Relaxed structures: Pnma Sb2S3(100) on I4/mmm Tb2O2Te(101)

3 cells of Sb2S3(100) on 5 of Tb2O2Te(101), with [010] along [1-5-1]; the film is strained by +3.3% and −4.4% in the plane and +1.1% along its normal. The learned potential PET-MAD placed the film on the substrate, for up to three pairs of terminations. DFT then relaxed up to 6 Å on each side of the interface, with the rest of the substrate held and the rest of the film rigid, and the same atoms of each slab alone.

The interface (60 O, 72 S, 48 Sb, 60 Tb and 30 Te atoms), relaxed in r2SCAN+rVV10:
270
Lattice="-9.7927 -6.5192 0 9.7927 -6.5192 0 0 0 60.48" pbc="T T F"
Tb 0.001 -11.465 7.74
O -1.958 -10.513 7.744
O 1.959 -10.513 7.744
Tb -5.875 -4.946 7.74
Tb -1.958 -4.946 7.74
Tb 1.96 -4.946 7.74
Tb 5.877 -4.946 7.74
O -3.917 -3.994 7.744
O 0 -3.994 7.744
O 3.917 -3.994 7.744
Te -7.837 -7.28 8.71
Te -3.92 -7.28 8.71
Te -0.003 -7.28 8.71
Te 3.914 -7.28 8.71
Te 7.831 -7.28 8.71
O 0 -10.755 9.711
O -5.875 -4.236 9.711
O -1.958 -4.236 9.711
O 1.959 -4.236 9.711
O 5.876 -4.236 9.711
Tb -1.959 -9.713 9.9
Tb 1.958 -9.713 9.9
Tb -3.917 -3.194 9.9
Tb 0 -3.194 9.9
Tb 3.917 -3.194 9.9
Tb 0 -12.387 11.247
Tb -5.875 -5.868 11.247
Tb -1.959 -5.868 11.247
Tb 1.959 -5.868 11.247
Tb 5.876 -5.868 11.247
O -1.958 -11.3 11.519
O 1.959 -11.3 11.519
O -3.917 -4.78 11.519
O 0.001 -4.78 11.519
O 3.918 -4.78 11.519
Te -3.917 -8.331 12.443
Te 0 -8.331 12.443
Te 3.917 -8.331 12.443
Te -1.958 -1.812 12.443
Te 1.958 -1.812 12.443
O 0 -11.885 13.377
O -5.876 -5.366 13.377
O -1.959 -5.366 13.377
O 1.959 -5.366 13.377
O 5.876 -5.366 13.377
Tb -1.958 -10.839 13.706
Tb 1.958 -10.839 13.706
Tb -3.917 -4.32 13.706
Tb 0 -4.32 13.706
Tb 3.917 -4.32 13.706
Tb -5.876 -7 14.915
Tb -1.959 -7 14.915
Tb 1.958 -7 14.915
Tb 5.876 -7 14.915
Tb 0 -0.481 14.915
O -7.834 -5.954 15.245
O -3.917 -5.954 15.245
O 0 -5.954 15.245
O 3.917 -5.954 15.245
O 7.834 -5.954 15.245
Te -3.917 -9.508 16.179
Te 0 -9.508 16.179
Te 3.917 -9.508 16.179
Te -1.958 -2.989 16.179
Te 1.958 -2.989 16.179
O -5.876 -6.543 17.113
O -1.958 -6.543 17.113
O 1.958 -6.543 17.113
O 5.876 -6.543 17.113
O 0 -0.023 17.113
Tb -7.834 -5.497 17.442
Tb -3.917 -5.497 17.442
Tb 0 -5.497 17.442
Tb 3.917 -5.497 17.442
Tb 7.834 -5.497 17.442
Tb -5.876 -8.177 18.651
Tb -1.958 -8.177 18.651
Tb 1.958 -8.177 18.651
Tb 5.876 -8.177 18.651
Tb 0 -1.658 18.651
O -7.834 -7.131 18.981
O -3.917 -7.131 18.981
O 0 -7.131 18.981
O 3.917 -7.131 18.981
O 7.834 -7.131 18.981
Te 0 -10.685 19.915
Te -5.876 -4.166 19.915
Te -1.958 -4.166 19.915
Te 1.958 -4.166 19.915
Te 5.876 -4.166 19.915
O -5.876 -7.719 20.849
O -1.959 -7.719 20.849
O 1.959 -7.719 20.849
O 5.876 -7.719 20.849
O 0 -1.2 20.849
Tb -7.834 -6.674 21.178
Tb -3.917 -6.674 21.178
Tb 0 -6.674 21.178
Tb 3.917 -6.674 21.178
Tb 7.834 -6.674 21.178
Tb -1.959 -9.354 22.388
Tb 1.959 -9.354 22.388
Tb -3.917 -2.834 22.388
Tb 0 -2.834 22.388
Tb 3.917 -2.834 22.388
O -3.917 -8.308 22.717
O 0 -8.308 22.717
O 3.917 -8.308 22.717
O -1.958 -1.789 22.717
O 1.958 -1.789 22.717
Te 1.963 -5.35 23.62
Te -1.948 -5.322 23.608
Te 0.013 -11.846 23.703
Te -5.847 -5.319 23.667
Te 5.878 -5.341 23.674
O -5.842 -8.866 24.569
O -1.946 -8.908 24.592
O 1.953 -8.905 24.609
O 5.854 -8.894 24.597
O -0.017 -2.338 24.571
Tb -7.82 -7.796 24.854
Tb -3.888 -7.801 24.885
Tb -0.007 -7.808 24.892
Tb 3.9 -7.807 24.883
Tb 7.816 -7.798 24.876
Tb 0.004 -3.994 26.125
Tb -3.94 -3.961 26.244
Tb 3.97 -3.97 26.186
Tb -1.96 -10.434 26.316
Tb 1.921 -10.43 26.32
O 1.987 -2.976 26.265
O -1.987 -2.929 26.391
O -3.898 -9.385 26.456
O -0.012 -9.373 26.503
O 3.905 -9.403 26.482
Te -1.994 -6.4 27.317
Te -5.98 -6.371 27.401
Te 1.966 -6.396 27.404
Te -0.023 -12.903 27.522
Te 5.906 -6.418 27.487
O 0.048 -3.224 28.176
O 3.927 -3.231 28.273
Tb 1.979 -2.278 28.301
O -1.972 -9.668 28.434
Tb -1.896 -2.297 28.414
O 1.94 -9.646 28.477
Tb -3.958 -8.746 28.544
Tb -0.047 -8.66 28.545
Tb 3.905 -8.699 28.473
O -3.929 -3.228 28.451
S -4.287 -6.405 30.595
S -1.276 -4.133 30.631
S 2.16 -1.839 30.992
Sb -6.832 -5.994 31.21
Sb -3.633 -3.958 31.255
S -0.941 -7.576 31.368
S 2.215 -5.198 31.406
S -4.278 -9.668 31.463
Sb -0.445 -1.536 31.527
S 0.231 -12.198 32.494
S 6.738 -7.827 32.506
S 3.364 -9.91 32.572
Sb -3.23 -7.685 32.615
Sb 0.05 -5.532 32.59
Sb 3.334 -3.427 32.831
Sb 7.161 -5.039 33.337
Sb 0.58 -9.402 33.387
Sb 3.876 -7.3 33.355
S -6.315 -6.723 33.553
S -3.206 -4.669 33.63
S 0.076 -2.548 33.668
S -1.793 -9.396 34.424
S 1.469 -7.192 34.362
S 4.824 -5.035 34.41
Sb -5.692 -4.442 34.701
Sb -9.01 -6.502 34.798
Sb -2.501 -2.243 34.757
S 4.729 -8.303 35.427
S 8.005 -6.19 35.403
S 1.374 -10.559 35.453
S -3.432 -7.261 36.439
S -0.168 -5.088 36.439
S 3.096 -2.915 36.439
Sb -4.09 -9.757 37.087
Sb -0.825 -7.584 37.087
Sb 2.439 -5.411 37.087
S -6.668 -6.148 37.369
S -3.403 -3.975 37.369
S -0.139 -1.802 37.369
S -1.461 -10.066 38.248
S 1.803 -7.893 38.248
S 5.067 -5.72 38.248
Sb -4.369 -6.082 38.486
Sb -1.105 -3.909 38.486
Sb 2.159 -1.736 38.486
Sb 1.529 -10.731 39.122
Sb 4.794 -8.558 39.122
Sb 8.058 -6.385 39.122
S -4.646 -8.924 39.353
S -1.382 -6.751 39.353
S 1.882 -4.578 39.353
S -9.237 -6.314 40.247
S -5.973 -4.141 40.247
S -2.708 -1.968 40.247
Sb -2.006 -9.237 40.52
Sb 1.258 -7.064 40.52
Sb 4.522 -4.891 40.52
S 0.592 -9.558 41.176
S 3.857 -7.385 41.176
S 7.121 -5.212 41.176
S -4.299 -6.306 42.225
S -1.035 -4.133 42.225
S 2.229 -1.96 42.225
Sb -6.905 -5.983 42.881
Sb -3.641 -3.81 42.881
Sb -0.377 -1.637 42.881
S -4.329 -9.584 43.155
S -1.064 -7.411 43.155
S 2.2 -5.238 43.155
S 0.253 -12.184 44.032
S 3.517 -10.011 44.032
S 6.781 -7.838 44.032
Sb -3.362 -7.478 44.274
Sb -0.098 -5.305 44.274
Sb 3.166 -3.132 44.274
Sb 0.523 -9.343 44.901
Sb 3.787 -7.17 44.901
Sb 7.052 -4.997 44.901
S -6.345 -6.815 45.145
S -3.081 -4.642 45.145
S 0.183 -2.469 45.145
S -1.765 -9.417 46.027
S 1.5 -7.244 46.027
S 4.764 -5.071 46.027
Sb -8.984 -6.495 46.298
Sb -5.72 -4.322 46.298
Sb -2.456 -2.149 46.298
S 1.467 -10.524 46.951
S 4.731 -8.351 46.951
S 7.995 -6.178 46.951
S -3.426 -7.24 47.978
S -0.162 -5.066 47.978
S 3.102 -2.894 47.978
Sb -4.076 -9.749 48.655
Sb -0.812 -7.576 48.655
Sb 2.452 -5.403 48.655
S -6.66 -6.113 48.982
S -3.396 -3.94 48.982
S -0.132 -1.767 48.982
S -1.484 -10.051 49.795
S 1.78 -7.878 49.795
S 5.045 -5.705 49.795
Sb -4.318 -6.117 50.038
Sb -1.054 -3.944 50.038
Sb 2.21 -1.771 50.038
Sb 1.593 -10.866 50.812
Sb 4.858 -8.693 50.812
Sb 8.122 -6.519 50.812
S -4.669 -8.873 50.88
S -1.405 -6.7 50.88
S 1.859 -4.527 50.88
Sb -2.006 -9.281 52.048
Sb 1.258 -7.108 52.048
S -9.223 -6.365 51.981
Sb 4.522 -4.935 52.048
S -5.958 -4.192 51.981
S -2.694 -2.019 51.981
S 0.541 -9.509 52.767
S 3.806 -7.336 52.767
S 7.07 -5.163 52.767

The strained slab of Pnma Sb2S3(100) alone (72 S and 48 Sb atoms), relaxed in r2SCAN+rVV10:
120
Lattice="-9.7927 -6.5192 0 9.7927 -6.5192 0 0 0 35.84" pbc="T T F"
S -4.323 -6.233 6.836
S -1.059 -4.061 6.836
S 2.205 -1.887 6.836
S -4.311 -9.608 7.64
S -1.047 -7.434 7.64
Sb -6.872 -5.998 7.561
S 2.217 -5.261 7.64
Sb -3.607 -3.825 7.561
Sb -0.343 -1.652 7.561
S 0.269 -12.117 8.737
S 3.533 -9.944 8.737
S 6.797 -7.771 8.737
Sb -3.294 -7.575 8.799
Sb -0.029 -5.402 8.799
Sb 3.235 -3.229 8.799
Sb 0.599 -9.331 9.582
Sb 3.864 -7.158 9.582
Sb 7.128 -4.984 9.582
S -6.352 -6.781 9.81
S -3.088 -4.608 9.81
S 0.176 -2.435 9.81
S -1.721 -9.332 10.645
S 1.543 -7.159 10.645
S 4.807 -4.986 10.645
Sb -8.954 -6.47 10.968
Sb -5.689 -4.297 10.968
Sb -2.425 -2.124 10.968
S 1.496 -10.47 11.636
S 4.76 -8.297 11.636
S 8.024 -6.124 11.636
S -3.403 -7.237 12.662
S -0.138 -5.064 12.662
S 3.126 -2.891 12.662
Sb -4.06 -9.732 13.31
Sb -0.796 -7.559 13.31
Sb 2.468 -5.386 13.31
S -6.638 -6.124 13.592
S -3.374 -3.95 13.592
S -0.11 -1.778 13.592
S -1.432 -10.042 14.471
S 1.833 -7.869 14.471
S 5.097 -5.696 14.471
Sb -4.34 -6.058 14.71
Sb -1.075 -3.885 14.71
Sb 2.189 -1.712 14.71
Sb 1.559 -10.707 15.345
Sb 4.823 -8.534 15.345
Sb 8.088 -6.361 15.345
S -4.617 -8.9 15.576
S -1.352 -6.727 15.576
S 1.912 -4.554 15.576
S -9.207 -6.29 16.47
S -5.943 -4.117 16.47
S -2.679 -1.944 16.47
Sb -1.977 -9.213 16.743
Sb 1.288 -7.04 16.743
Sb 4.552 -4.867 16.743
S 0.622 -9.533 17.399
S 3.886 -7.36 17.399
S 7.151 -5.187 17.399
S -4.27 -6.281 18.448
S -1.005 -4.108 18.448
S 2.259 -1.935 18.448
Sb -6.875 -5.958 19.104
Sb -3.611 -3.785 19.104
Sb -0.347 -1.612 19.104
S -4.299 -9.56 19.378
S -1.035 -7.387 19.378
S 2.229 -5.214 19.378
S 0.282 -12.16 20.255
S 3.547 -9.987 20.255
S 6.811 -7.814 20.255
Sb -3.333 -7.454 20.497
Sb -0.069 -5.28 20.497
Sb 3.196 -3.107 20.497
Sb 0.553 -9.319 21.124
Sb 3.817 -7.146 21.124
Sb 7.081 -4.973 21.124
S -6.315 -6.791 21.368
S -3.051 -4.618 21.368
S 0.213 -2.445 21.368
S -1.735 -9.393 22.25
S 1.529 -7.22 22.25
S 4.794 -5.046 22.25
Sb -8.954 -6.471 22.521
Sb -5.69 -4.298 22.521
Sb -2.426 -2.125 22.521
S 1.497 -10.499 23.174
S 4.761 -8.326 23.174
S 8.025 -6.153 23.174
S -3.396 -7.215 24.201
S -0.132 -5.042 24.201
S 3.132 -2.869 24.201
Sb -4.047 -9.725 24.878
Sb -0.783 -7.552 24.878
Sb 2.482 -5.379 24.878
S -6.63 -6.089 25.205
S -3.366 -3.916 25.205
S -0.102 -1.743 25.205
S -1.454 -10.027 26.018
S 1.81 -7.854 26.018
S 5.074 -5.681 26.018
Sb -4.288 -6.093 26.261
Sb -1.024 -3.92 26.261
Sb 2.24 -1.746 26.261
Sb 1.623 -10.841 27.036
Sb 4.887 -8.668 27.036
Sb 8.152 -6.495 27.036
S -4.64 -8.849 27.103
S -1.375 -6.676 27.103
S 1.889 -4.503 27.103
S -9.193 -6.34 28.204
S -5.928 -4.167 28.204
S -2.664 -1.994 28.204
Sb -1.977 -9.257 28.271
Sb 1.288 -7.084 28.271
Sb 4.552 -4.911 28.271
S 0.571 -9.485 28.991
S 3.835 -7.312 28.991
S 7.1 -5.138 28.991
